Relaxed point defects in C (Fd-3m)

Each is one defect in a periodic cell, named by the atoms that it adds and removes. Nearby atoms may have rearranged, and its site needn't be the most stable one. Unless it was free, the lattice is the bulk crystal's, which may come from another functional.

Zn in place of one C atom (C279Zn, charge +2, atomic moments summing to 1.6 μB), relaxed in r2SCAN:
280
Lattice="0 -7.1207 10.681 -7.1207 -10.681 0 10.681 0 -7.1207" pbc="T T T"
Zn 3.988 -10.235 -6.679
C 9.31 -1.365 -6.686
C 4.892 -7.555 -5.787
C 6.675 -5.782 -5.785
C 8.452 -4.008 -5.786
C 8.442 -0.443 -5.788
C 2.952 -9.184 -5.618
C 2.189 -10.226 -4.865
C 3.992 -8.426 -4.865
C 5.784 -6.673 -4.894
C 7.563 -4.895 -4.894
C 5.78 -3.115 -4.894
C 9.342 -3.117 -4.895
C 7.558 -1.336 -4.895
C 3.114 -11.122 -3.994
C 1.301 -9.338 -3.971
C 4.891 -9.348 -3.993
C 6.673 -7.566 -4.006
C 3.106 -7.533 -3.972
C 4.894 -5.78 -4.003
C 6.674 -4.003 -4.005
C 4.892 -2.225 -4.005
C 8.455 -2.223 -4.007
C 6.671 -0.445 -4.003
C 2.221 -12.016 -3.112
C 0.428 -10.236 -3.1
C 4.001 -10.235 -3.109
C 5.782 -8.455 -3.114
C 2.216 -8.449 -3.1
C 0.443 -6.673 -3.113
C 4.002 -6.66 -3.101
C 7.562 -6.675 -3.116
C 2.224 -4.891 -3.111
C 5.784 -4.892 -3.115
C 4.003 -3.114 -3.114
C 7.564 -3.114 -3.116
C 5.783 -1.337 -3.115
C 3.114 -12.908 -2.223
C -2.222 -11.126 -2.227
C 1.331 -11.125 -2.22
C 4.896 -11.127 -2.22
C -0.452 -9.344 -2.215
C 3.111 -9.344 -2.218
C 1.33 -7.56 -2.214
C 4.891 -7.563 -2.223
C -0.444 -5.784 -2.225
C 3.113 -5.777 -2.215
C 6.672 -5.784 -2.227
C 1.334 -4.006 -2.225
C 4.895 -4.003 -2.223
C 8.455 -4.004 -2.228
C 3.114 -2.223 -2.224
C 6.676 -2.225 -2.225
C 2.221 -13.796 -1.336
C 0.443 -12.017 -1.333
C 4.001 -12.015 -1.336
C -1.339 -10.236 -1.331
C 2.221 -10.236 -1.332
C 5.782 -10.235 -1.334
C 0.44 -8.454 -1.329
C 4.001 -8.455 -1.332
C 7.56 -8.456 -1.339
C -3.105 -8.449 -1.34
C -1.333 -6.673 -1.334
C 2.222 -6.672 -1.329
C 5.779 -6.674 -1.338
C 0.444 -4.896 -1.335
C 4.003 -4.891 -1.331
C 7.563 -4.895 -1.339
C 2.224 -3.115 -1.334
C 5.786 -3.115 -1.336
C 4.007 -1.335 -1.336
C 6.665 -7.567 -0.453
C -3.973 -7.534 -0.454
C 8.452 -5.786 -0.451
C 3.114 -14.685 -0.448
C 1.334 -12.908 -0.443
C 4.897 -12.902 -0.45
C -3.991 -11.123 -0.443
C -0.444 -11.126 -0.443
C 3.113 -11.126 -0.443
C -2.22 -9.343 -0.443
C 1.333 -9.345 -0.442
C 4.89 -9.347 -0.445
C -0.445 -7.563 -0.441
C 3.113 -7.565 -0.442
C -2.219 -5.778 -0.446
C 1.334 -5.784 -0.441
C 4.893 -5.785 -0.444
C -0.446 -4.008 -0.447
C 3.116 -4.005 -0.442
C 6.676 -4.007 -0.446
C 1.332 -2.234 -0.442
C 4.9 -2.227 -0.444
C 0.444 -13.798 0.445
C 4 -13.788 0.436
C -1.333 -12.018 0.446
C 2.222 -12.016 0.445
C 5.782 -12.014 0.443
C -3.111 -10.236 0.447
C 0.443 -10.236 0.446
C 4.001 -10.237 0.445
C -1.335 -8.454 0.447
C 2.222 -8.456 0.447
C 5.778 -8.457 0.442
C -4.871 -8.431 0.437
C -3.105 -6.664 0.447
C 0.444 -6.675 0.448
C 4.002 -6.675 0.446
C 7.549 -6.676 0.429
C -1.335 -4.894 0.446
C 2.224 -4.896 0.447
C 5.785 -4.898 0.444
C 9.343 -4.896 0.441
C 0.443 -3.12 0.445
C 4.016 -3.124 0.445
C 2.247 -1.356 0.454
C 1.336 -14.689 1.336
C -3.972 -12.937 1.348
C -0.442 -12.908 1.336
C 3.114 -12.904 1.334
C -2.217 -11.128 1.338
C 1.335 -11.125 1.335
C 4.891 -11.127 1.334
C 6.664 -9.351 1.33
C -3.991 -9.347 1.334
C -0.444 -9.345 1.336
C 3.113 -9.346 1.335
C -2.222 -7.563 1.336
C 1.334 -7.566 1.337
C 4.891 -7.567 1.334
C 8.423 -7.575 1.303
C -0.445 -5.785 1.337
C 3.115 -5.787 1.336
C 6.672 -5.789 1.332
C 10.236 -5.79 1.324
C 1.336 -4.01 1.338
C 4.902 -4.013 1.337
C -0.446 -2.234 1.331
C -5.62 -11.278 1.491
C 4.007 -15.56 2.207
C -1.334 -13.799 2.224
C 2.223 -13.795 2.224
C -6.675 -12.032 2.242
C -3.105 -12.021 2.231
C 0.444 -12.015 2.224
C 4.001 -12.016 2.224
C -4.874 -10.244 2.249
C -1.334 -10.236 2.227
C 2.223 -10.236 2.225
C 5.778 -10.239 2.224
C -3.114 -8.455 2.226
C 0.444 -8.456 2.226
C 4.002 -8.457 2.224
C 7.548 -8.463 2.218
C -1.335 -6.675 2.227
C 2.223 -6.677 2.225
C 5.78 -6.677 2.223
C 9.311 -6.685 2.194
C 0.443 -4.897 2.227
C 4.006 -4.899 2.225
C 7.56 -4.897 2.223
C 2.229 -3.125 2.23
C 1.323 -16.47 3.116
C -0.447 -14.687 3.115
C 3.116 -14.678 3.119
C -5.772 -12.932 3.142
C -2.215 -12.912 3.12
C 1.333 -12.903 3.115
C 4.893 -12.903 3.114
C -3.972 -11.138 3.148
C -0.443 -11.126 3.115
C 3.113 -11.125 3.115
C 6.665 -11.133 3.113
C 8.421 -9.377 3.106
C -2.221 -9.345 3.117
C 1.335 -9.346 3.115
C 4.891 -9.347 3.114
C -0.445 -7.565 3.115
C 3.114 -7.566 3.114
C 6.668 -7.569 3.112
C -2.227 -5.786 3.115
C 1.335 -5.787 3.115
C 4.894 -5.789 3.115
C -0.446 -4.008 3.116
C 3.12 -4.014 3.12
C -1.339 -15.577 4.003
C 2.193 -15.549 4.012
C -3.116 -13.798 4.005
C 0.43 -13.785 4.003
C 4.001 -13.791 4.007
C -4.893 -12.02 4.015
C -1.337 -12.014 4.007
C 2.222 -12.014 4.005
C 5.779 -12.018 4.006
C 7.547 -10.25 4.006
C -3.107 -10.234 4.015
C 0.444 -10.236 4.005
C 4.002 -10.236 4.004
C -1.335 -8.455 4.004
C 2.224 -8.456 4.004
C 5.779 -8.458 4.004
C 0.444 -6.676 4.004
C 4.003 -6.678 4.004
C 7.556 -6.677 4.003
C -1.338 -4.897 4.005
C 2.224 -4.899 4.006
C 0.44 -3.124 4.014
C -0.45 -16.465 4.895
C -2.224 -14.687 4.894
C 1.305 -14.658 4.905
C -4 -12.91 4.902
C -0.45 -12.902 4.895
C 3.112 -12.9 4.898
C -2.22 -11.128 4.901
C 1.335 -11.125 4.894
C 4.892 -11.125 4.896
C -4.007 -9.346 4.897
C -0.445 -9.346 4.893
C 3.114 -9.346 4.893
C 6.668 -9.348 4.895
C -2.228 -7.566 4.892
C 1.334 -7.566 4.893
C 4.893 -7.567 4.894
C -0.447 -5.786 4.893
C 3.116 -5.787 4.894
C 1.337 -4.011 4.899
C -3.115 -15.577 5.781
C 0.43 -15.57 5.791
C -4.898 -13.797 5.785
C -1.34 -13.795 5.785
C 2.217 -13.783 5.792
C -3.116 -12.017 5.788
C 0.441 -12.016 5.782
C 4.003 -12.013 5.788
C -1.335 -10.238 5.784
C 2.224 -10.235 5.784
C 0.444 -8.457 5.782
C 4.003 -8.457 5.783
C -1.339 -6.676 5.781
C 2.224 -6.677 5.782
C 5.784 -6.676 5.782
C 0.441 -4.898 5.785
C -2.218 -16.465 6.668
C -4 -14.684 6.669
C -0.451 -14.681 6.68
C -2.225 -12.907 6.676
C 1.331 -12.898 6.681
C -4.007 -11.126 6.674
C -0.446 -11.133 6.668
C 3.113 -11.123 6.677
C -2.231 -9.35 6.666
C 1.334 -9.347 6.67
C -0.448 -7.568 6.667
C 3.117 -7.566 6.671
C 1.336 -5.786 6.67
C -3.104 -17.357 7.553
C -4.892 -15.574 7.555
C -1.337 -15.575 7.566
C -3.117 -13.796 7.565
C -1.337 -12.02 7.563
C -3.12 -10.238 7.563
C 0.444 -10.249 7.552
C -1.344 -8.462 7.551
C 2.224 -8.456 7.562
C 0.442 -6.677 7.558
C -3.971 -16.456 8.423
C -5.773 -14.662 8.429
C -2.23 -11.132 8.45
C -0.454 -9.377 8.422
C 1.332 -7.563 8.444
C -2.217 -14.681 8.453
C -4.003 -12.9 8.451
C -4.87 -17.346 9.319
C -4.893 -13.787 9.342
C -3.118 -12.017 9.345
C -1.344 -10.249 9.339
C 0.431 -8.484 9.315
C -5.618 -16.314 10.083
C -0.609 -7.731 10.071

Zn in place of one C atom (C279Zn, charge -1, atomic moments summing to 0.8 μB), loosely relaxed in r2SCAN:
280
Lattice="0 -7.1207 10.681 -7.1207 -10.681 0 10.681 0 -7.1207" pbc="T T T"
Zn 4.012 -10.237 -6.678
C 9.314 -1.35 -6.699
C 4.89 -7.574 -5.792
C 6.675 -5.786 -5.786
C 8.454 -4.004 -5.786
C 8.446 -0.442 -5.785
C 2.955 -9.233 -5.629
C 2.179 -10.215 -4.852
C 3.982 -8.442 -4.868
C 5.781 -6.681 -4.899
C 7.565 -4.895 -4.896
C 5.783 -3.117 -4.896
C 9.349 -3.109 -4.899
C 7.562 -1.334 -4.897
C 3.113 -11.122 -3.995
C 1.297 -9.349 -3.966
C 4.895 -9.349 -3.997
C 6.672 -7.568 -4.008
C 3.113 -7.543 -3.978
C 4.893 -5.785 -4.005
C 6.675 -4.004 -4.006
C 4.894 -2.226 -4.005
C 8.457 -2.222 -4.007
C 6.672 -0.446 -4.002
C 2.225 -12.014 -3.112
C 0.425 -10.233 -3.094
C 4.003 -10.234 -3.11
C 2.215 -8.451 -3.101
C 5.781 -8.457 -3.114
C 0.444 -6.673 -3.112
C 3.999 -6.663 -3.103
C 7.563 -6.677 -3.119
C 2.225 -4.891 -3.111
C 5.784 -4.894 -3.118
C 4.004 -3.114 -3.113
C 7.567 -3.114 -3.118
C 5.786 -1.337 -3.115
C 3.114 -12.908 -2.222
C -2.22 -11.127 -2.227
C 1.33 -11.126 -2.219
C 4.895 -11.124 -2.222
C -0.455 -9.346 -2.213
C 3.111 -9.344 -2.22
C 1.331 -7.562 -2.216
C 4.89 -7.562 -2.225
C -0.443 -5.782 -2.223
C 3.115 -5.776 -2.216
C 6.673 -5.785 -2.23
C 1.336 -4.002 -2.223
C 4.896 -4.004 -2.225
C 8.455 -4.005 -2.229
C 3.114 -2.221 -2.222
C 6.678 -2.226 -2.226
C 2.225 -13.797 -1.336
C 0.446 -12.018 -1.332
C 4.005 -12.012 -1.337
C -1.338 -10.235 -1.328
C 2.222 -10.235 -1.331
C 5.784 -10.235 -1.334
C -3.102 -8.451 -1.342
C 0.442 -8.454 -1.328
C 4.001 -8.454 -1.334
C 7.561 -8.456 -1.339
C -1.331 -6.671 -1.334
C 2.223 -6.671 -1.33
C 5.777 -6.675 -1.342
C 0.447 -4.891 -1.332
C 4.004 -4.89 -1.33
C 7.565 -4.896 -1.34
C 2.223 -3.107 -1.329
C 5.789 -3.115 -1.336
C 4.009 -1.333 -1.333
C 4.895 -12.899 -0.453
C 6.662 -7.565 -0.458
C 8.452 -5.786 -0.454
C 3.114 -14.686 -0.45
C 1.335 -12.909 -0.444
C -3.995 -11.121 -0.445
C -0.444 -11.127 -0.442
C 3.112 -11.126 -0.444
C -2.222 -9.344 -0.442
C 1.333 -9.345 -0.441
C 4.89 -9.345 -0.446
C -0.444 -7.562 -0.441
C 3.113 -7.564 -0.443
C -3.977 -7.542 -0.444
C -2.217 -5.776 -0.444
C 1.336 -5.782 -0.441
C 4.893 -5.784 -0.445
C -0.444 -4 -0.444
C 3.117 -4.002 -0.44
C 6.678 -4.007 -0.447
C 1.332 -2.214 -0.438
C 4.902 -2.227 -0.444
C 0.448 -13.8 0.446
C 4.008 -13.784 0.429
C -1.331 -12.017 0.448
C 2.224 -12.017 0.446
C 5.785 -12.014 0.442
C -3.11 -10.236 0.448
C 0.445 -10.236 0.448
C 4.002 -10.237 0.445
C -1.333 -8.454 0.448
C 2.224 -8.455 0.447
C 5.778 -8.457 0.44
C -4.865 -8.438 0.42
C -3.1 -6.662 0.442
C 0.446 -6.672 0.448
C 4.003 -6.675 0.445
C 7.545 -6.68 0.421
C -1.33 -4.889 0.445
C 2.226 -4.893 0.448
C 5.788 -4.9 0.444
C 9.347 -4.899 0.44
C 0.447 -3.107 0.446
C 4.022 -3.126 0.45
C 2.256 -1.349 0.472
C 1.337 -14.692 1.335
C -3.976 -12.928 1.337
C -0.442 -12.909 1.336
C 3.114 -12.907 1.333
C -2.218 -11.127 1.339
C 1.335 -11.126 1.336
C 4.892 -11.128 1.334
C -3.996 -9.349 1.337
C -0.443 -9.344 1.337
C 3.114 -9.347 1.335
C 6.666 -9.349 1.331
C -2.221 -7.562 1.337
C 1.336 -7.564 1.336
C 4.892 -7.567 1.334
C 8.417 -7.563 1.295
C -0.444 -5.782 1.337
C 3.116 -5.785 1.336
C 6.672 -5.789 1.33
C 10.235 -5.79 1.324
C 1.337 -4.003 1.338
C 4.904 -4.013 1.334
C -0.44 -2.217 1.332
C -5.63 -11.244 1.498
C 4.03 -15.56 2.192
C -1.331 -13.8 2.226
C 2.228 -13.804 2.228
C -3.1 -12.019 2.235
C 0.448 -12.018 2.226
C 4.003 -12.019 2.224
C -1.331 -10.235 2.227
C 2.225 -10.237 2.225
C 5.779 -10.24 2.222
C -3.112 -8.457 2.225
C 0.447 -8.455 2.227
C 4.003 -8.457 2.224
C 7.55 -8.461 2.215
C -1.333 -6.675 2.226
C 2.226 -6.675 2.226
C 5.783 -6.678 2.223
C 9.301 -6.698 2.18
C 0.447 -4.894 2.226
C 4.008 -4.899 2.227
C 7.564 -4.9 2.224
C 2.232 -3.122 2.233
C -6.652 -12.032 2.259
C -4.851 -10.257 2.272
C 1.327 -16.472 3.111
C -0.446 -14.687 3.114
C 3.12 -14.696 3.118
C -5.787 -12.929 3.145
C -2.217 -12.908 3.118
C 1.334 -12.908 3.115
C 4.893 -12.91 3.114
C -0.442 -11.126 3.116
C 3.114 -11.128 3.114
C 6.665 -11.134 3.115
C 8.426 -9.369 3.115
C -2.219 -9.344 3.119
C 1.336 -9.346 3.115
C 4.892 -9.348 3.114
C -0.443 -7.564 3.116
C 3.115 -7.566 3.114
C 6.67 -7.569 3.112
C -2.227 -5.786 3.114
C 1.337 -5.786 3.116
C 4.896 -5.788 3.114
C -0.444 -4.006 3.116
C 3.118 -4.01 3.118
C -3.967 -11.121 3.154
C -1.335 -15.577 4.004
C 2.195 -15.564 4.027
C -3.112 -13.797 4.006
C 0.433 -13.787 4.007
C 4.003 -13.804 4.004
C -4.887 -12.019 4.02
C -1.333 -12.014 4.009
C 2.225 -12.019 4.005
C 5.78 -12.022 4.004
C -3.095 -10.237 4.026
C 0.447 -10.237 4.005
C 4.004 -10.239 4.004
C 7.549 -10.25 4.002
C -1.332 -8.455 4.005
C 2.227 -8.457 4.004
C 5.782 -8.459 4.003
C 0.447 -6.676 4.005
C 4.006 -6.678 4.004
C 7.561 -6.677 4.002
C -1.335 -4.896 4.003
C 2.228 -4.899 4.007
C 0.448 -3.129 4.02
C -0.446 -16.467 4.893
C -2.224 -14.687 4.893
C 1.308 -14.665 4.896
C -4.002 -12.907 4.901
C -0.45 -12.902 4.894
C 3.113 -12.908 4.896
C -2.215 -11.124 4.906
C 1.337 -11.127 4.894
C 4.892 -11.128 4.895
C -4.005 -9.345 4.898
C -0.442 -9.346 4.895
C 3.116 -9.348 4.893
C 6.67 -9.349 4.895
C -2.227 -7.566 4.892
C 1.337 -7.567 4.893
C 4.896 -7.568 4.893
C -0.445 -5.786 4.892
C 3.118 -5.788 4.894
C 1.336 -4.013 4.902
C -3.111 -15.577 5.78
C 0.433 -15.573 5.793
C -4.892 -13.797 5.785
C -1.337 -13.795 5.786
C 2.22 -13.791 5.791
C -3.112 -12.017 5.79
C 0.444 -12.018 5.783
C 4.003 -12.017 5.786
C -1.329 -10.238 5.788
C 2.226 -10.237 5.784
C 0.447 -8.457 5.782
C 4.006 -8.458 5.783
C -1.336 -6.677 5.78
C 2.228 -6.678 5.782
C 5.79 -6.676 5.78
C 0.446 -4.9 5.786
C -2.214 -16.468 6.664
C -4.002 -14.686 6.669
C -0.449 -14.683 6.678
C -2.225 -12.906 6.677
C 1.334 -12.902 6.679
C -4.006 -11.124 6.675
C -0.442 -11.132 6.671
C 3.115 -11.125 6.677
C -2.228 -9.347 6.669
C 1.337 -9.347 6.671
C -0.447 -7.568 6.668
C 3.12 -7.567 6.669
C 1.338 -5.787 6.671
C -3.093 -17.355 7.545
C -4.886 -15.574 7.551
C -1.334 -15.574 7.566
C -3.114 -13.796 7.565
C -1.335 -12.018 7.565
C -3.117 -10.236 7.563
C 0.445 -10.247 7.554
C -1.343 -8.46 7.551
C 2.226 -8.454 7.563
C 0.445 -6.678 7.56
C -3.966 -16.471 8.418
C -5.787 -14.664 8.426
C -0.445 -9.367 8.428
C 1.338 -7.561 8.446
C -2.219 -14.683 8.455
C -4.005 -12.903 8.453
C -2.227 -11.128 8.454
C -4.85 -17.333 9.3
C -4.891 -13.79 9.339
C -3.116 -12.016 9.344
C -1.34 -10.241 9.341
C 0.423 -8.469 9.317
C -5.628 -16.346 10.075
C -0.607 -7.681 10.08

Zn in place of one C atom (C279Zn, charge +1, atomic moments summing to 2.4 μB), relaxed in r2SCAN:
280
Lattice="0 -7.1207 10.681 -7.1207 -10.681 0 10.681 0 -7.1207" pbc="T T T"
Zn 4.008 -10.237 -6.675
C 9.316 -1.365 -6.685
C 4.893 -7.555 -5.788
C 6.677 -5.782 -5.786
C 8.454 -4.008 -5.785
C 8.446 -0.443 -5.788
C 2.955 -9.186 -5.627
C 2.196 -10.226 -4.867
C 3.995 -8.426 -4.867
C 5.785 -6.672 -4.895
C 7.565 -4.895 -4.894
C 5.784 -3.115 -4.894
C 9.346 -3.118 -4.894
C 7.563 -1.336 -4.895
C 3.117 -11.124 -3.995
C 1.305 -9.339 -3.974
C 4.893 -9.348 -3.996
C 6.674 -7.566 -4.007
C 3.108 -7.534 -3.975
C 4.895 -5.78 -4.003
C 6.676 -4.003 -4.006
C 4.894 -2.225 -4.004
C 8.457 -2.224 -4.006
C 6.673 -0.445 -4.003
C 2.224 -12.016 -3.112
C 0.432 -10.236 -3.101
C 4.004 -10.235 -3.11
C 5.784 -8.455 -3.114
C 2.219 -8.449 -3.102
C 0.445 -6.673 -3.113
C 4.004 -6.66 -3.102
C 7.564 -6.676 -3.117
C 2.226 -4.891 -3.112
C 5.786 -4.892 -3.115
C 4.005 -3.114 -3.114
C 7.566 -3.115 -3.116
C 5.786 -1.336 -3.115
C 3.115 -12.908 -2.223
C -2.222 -11.126 -2.226
C 1.333 -11.126 -2.221
C 4.897 -11.126 -2.222
C -0.451 -9.344 -2.216
C 3.112 -9.343 -2.22
C 1.331 -7.561 -2.216
C 4.892 -7.563 -2.224
C -0.444 -5.784 -2.224
C 3.115 -5.777 -2.216
C 6.674 -5.785 -2.227
C 1.336 -4.006 -2.225
C 4.896 -4.003 -2.224
C 8.456 -4.005 -2.227
C 3.115 -2.223 -2.223
C 6.677 -2.225 -2.225
C 2.224 -13.797 -1.336
C 0.445 -12.017 -1.333
C 4.005 -12.014 -1.337
C -1.336 -10.236 -1.331
C 2.223 -10.235 -1.332
C 5.785 -10.235 -1.335
C 0.443 -8.454 -1.33
C 4.003 -8.454 -1.333
C 7.562 -8.456 -1.339
C -3.103 -8.45 -1.34
C -1.331 -6.673 -1.334
C 2.224 -6.672 -1.33
C 5.782 -6.675 -1.339
C 0.447 -4.896 -1.334
C 4.006 -4.892 -1.331
C 7.566 -4.895 -1.339
C 2.227 -3.116 -1.334
C 5.789 -3.115 -1.335
C 4.009 -1.335 -1.334
C 4.897 -12.899 -0.453
C 6.667 -7.567 -0.454
C -3.975 -7.534 -0.451
C 8.453 -5.786 -0.451
C 3.116 -14.685 -0.449
C 1.335 -12.907 -0.444
C -3.995 -11.124 -0.442
C -0.444 -11.126 -0.443
C 3.114 -11.125 -0.445
C -2.221 -9.343 -0.444
C 1.334 -9.345 -0.442
C 4.892 -9.346 -0.446
C -0.444 -7.564 -0.442
C 3.114 -7.564 -0.443
C -2.218 -5.778 -0.446
C 1.335 -5.784 -0.441
C 4.895 -5.786 -0.445
C -0.444 -4.008 -0.446
C 3.118 -4.006 -0.441
C 6.678 -4.007 -0.446
C 1.334 -2.234 -0.441
C 4.901 -2.227 -0.444
C 0.447 -13.798 0.445
C 4.005 -13.783 0.431
C -1.331 -12.018 0.446
C 2.224 -12.014 0.444
C 5.785 -12.013 0.442
C -3.109 -10.236 0.447
C 0.445 -10.236 0.446
C 4.003 -10.236 0.444
C -1.333 -8.454 0.447
C 2.225 -8.455 0.447
C 5.781 -8.457 0.441
C -4.867 -8.426 0.435
C -3.102 -6.662 0.445
C 0.446 -6.675 0.448
C 4.005 -6.676 0.446
C 7.553 -6.677 0.429
C -1.332 -4.894 0.446
C 2.227 -4.897 0.448
C 5.789 -4.899 0.444
C 9.345 -4.896 0.441
C 0.447 -3.121 0.446
C 4.021 -3.128 0.447
C 2.255 -1.364 0.457
C 1.337 -14.688 1.335
C -3.973 -12.937 1.343
C -0.442 -12.907 1.336
C 3.115 -12.902 1.332
C -2.218 -11.128 1.337
C 1.335 -11.125 1.335
C 4.893 -11.125 1.333
C 6.667 -9.35 1.33
C -3.996 -9.348 1.334
C -0.444 -9.345 1.336
C 3.114 -9.345 1.335
C -2.222 -7.563 1.336
C 1.335 -7.566 1.336
C 4.893 -7.567 1.334
C 8.425 -7.573 1.304
C -0.444 -5.785 1.337
C 3.116 -5.788 1.337
C 6.674 -5.789 1.332
C 10.238 -5.787 1.324
C 1.338 -4.011 1.338
C 4.904 -4.014 1.336
C -0.443 -2.236 1.334
C -5.627 -11.286 1.496
C 4.016 -15.547 2.195
C -1.331 -13.8 2.225
C 2.225 -13.793 2.224
C -3.102 -12.022 2.231
C 0.446 -12.015 2.224
C 4.003 -12.014 2.223
C -1.332 -10.235 2.226
C 2.225 -10.235 2.225
C 5.781 -10.238 2.223
C -3.113 -8.455 2.226
C 0.446 -8.456 2.226
C 4.004 -8.457 2.225
C 7.552 -8.463 2.218
C -1.333 -6.675 2.226
C 2.226 -6.677 2.226
C 5.784 -6.678 2.223
C 9.317 -6.686 2.195
C 0.446 -4.898 2.228
C 4.009 -4.901 2.226
C 7.565 -4.897 2.223
C 2.232 -3.129 2.232
C -6.665 -12.046 2.256
C -4.867 -10.247 2.254
C 1.326 -16.469 3.116
C -0.445 -14.686 3.115
C 3.117 -14.676 3.116
C -5.778 -12.938 3.147
C -2.217 -12.91 3.118
C 1.333 -12.902 3.115
C 4.894 -12.902 3.113
C -3.974 -11.133 3.146
C -0.443 -11.125 3.115
C 3.114 -11.124 3.114
C 6.667 -11.132 3.113
C 8.425 -9.377 3.108
C -2.221 -9.345 3.117
C 1.336 -9.345 3.115
C 4.893 -9.347 3.114
C -0.444 -7.565 3.115
C 3.115 -7.567 3.115
C 6.67 -7.569 3.113
C -2.226 -5.786 3.115
C 1.336 -5.788 3.116
C 4.897 -5.789 3.115
C -0.445 -4.01 3.118
C 3.121 -4.014 3.119
C -1.335 -15.577 4.004
C 2.197 -15.547 4.014
C -3.112 -13.799 4.006
C 0.433 -13.784 4.004
C 4.004 -13.79 4.005
C -4.889 -12.022 4.017
C -1.334 -12.014 4.007
C 2.224 -12.013 4.005
C 5.782 -12.017 4.005
C -3.102 -10.236 4.017
C 0.446 -10.235 4.004
C 4.004 -10.236 4.005
C 7.551 -10.25 4.005
C -1.333 -8.455 4.004
C 2.226 -8.456 4.005
C 5.783 -8.458 4.004
C 0.446 -6.677 4.005
C 4.006 -6.678 4.005
C 7.561 -6.677 4.004
C -1.336 -4.898 4.005
C 2.227 -4.901 4.008
C 0.446 -3.13 4.019
C -0.448 -16.466 4.895
C -2.223 -14.687 4.894
C 1.306 -14.656 4.902
C -4 -12.91 4.901
C -0.45 -12.901 4.895
C 3.113 -12.899 4.897
C -2.219 -11.126 4.901
C 1.335 -11.124 4.894
C 4.894 -11.125 4.896
C -4.005 -9.346 4.896
C -0.444 -9.346 4.894
C 3.115 -9.346 4.894
C 6.671 -9.348 4.895
C -2.227 -7.566 4.892
C 1.336 -7.567 4.894
C 4.896 -7.567 4.894
C -0.445 -5.787 4.894
C 3.117 -5.788 4.895
C 1.337 -4.014 4.902
C -3.112 -15.577 5.782
C 0.433 -15.571 5.791
C -4.893 -13.797 5.785
C -1.337 -13.795 5.785
C 2.22 -13.783 5.791
C -3.113 -12.017 5.788
C 0.443 -12.016 5.783
C 4.005 -12.012 5.787
C -1.332 -10.238 5.785
C 2.226 -10.235 5.784
C 0.446 -8.457 5.782
C 4.006 -8.457 5.784
C -1.337 -6.677 5.782
C 2.227 -6.678 5.784
C 5.788 -6.676 5.783
C 0.445 -4.899 5.787
C -2.218 -16.465 6.668
C -4 -14.684 6.669
C -0.45 -14.681 6.679
C -2.225 -12.907 6.676
C 1.332 -12.899 6.68
C -4.006 -11.125 6.674
C -0.445 -11.132 6.669
C 3.115 -11.123 6.677
C -2.229 -9.349 6.668
C 1.336 -9.348 6.672
C -0.447 -7.568 6.669
C 3.118 -7.566 6.672
C 1.337 -5.787 6.671
C -3.101 -17.357 7.552
C -4.889 -15.572 7.553
C -1.334 -15.575 7.566
C -3.114 -13.796 7.565
C -1.335 -12.019 7.563
C -3.117 -10.237 7.563
C 0.446 -10.248 7.553
C -1.341 -8.462 7.552
C 2.226 -8.456 7.563
C 0.445 -6.677 7.559
C -3.974 -16.46 8.425
C -5.779 -14.656 8.424
C -0.452 -9.376 8.425
C 1.334 -7.564 8.446
C -2.219 -14.682 8.454
C -4.003 -12.9 8.451
C -2.228 -11.131 8.451
C -4.866 -17.346 9.317
C -4.891 -13.784 9.34
C -3.116 -12.016 9.344
C -1.341 -10.248 9.34
C 0.435 -8.484 9.317
C -5.627 -16.306 10.077
C -0.605 -7.725 10.076
